Relaxed structures from a DFT study of gaseous MnF4; name: manganese tetrafluoride

They can include metastable forms and fragments. An ion may have rearranged or come apart. Learned potentials proposed many of the starting structures.

The neutral form of MnF4 (4 F and 1 Mn atoms, quartet), relaxed in ωB97X-D3(BJ):
5
pbc="F F F"
Mn -0.116 -0.087 0.048
F -0.209 1.272 -0.935
F -0.763 0.506 1.53
F 1.509 -0.314 0.409
F -0.421 -1.376 -1.052

The cation of MnF4 (4 F and 1 Mn atoms, charge +1, triplet), relaxed in ωB97X-D3(BJ):
5
pbc="F F F"
Mn 0 0 -0.001
F -0.292 1.173 -1.084
F -0.792 0.326 1.378
F 1.594 -0.076 0.302
F -0.51 -1.423 -0.595

The anion of MnF4 (4 F and 1 Mn atoms, charge -1, quintet), relaxed in ωB97X-D3(BJ):
5
pbc="F F F"
Mn -0.001 0 0
F -0.786 1.261 -1.034
F -0.545 0.759 1.551
F 1.48 -0.728 0.741
F -0.149 -1.291 -1.259
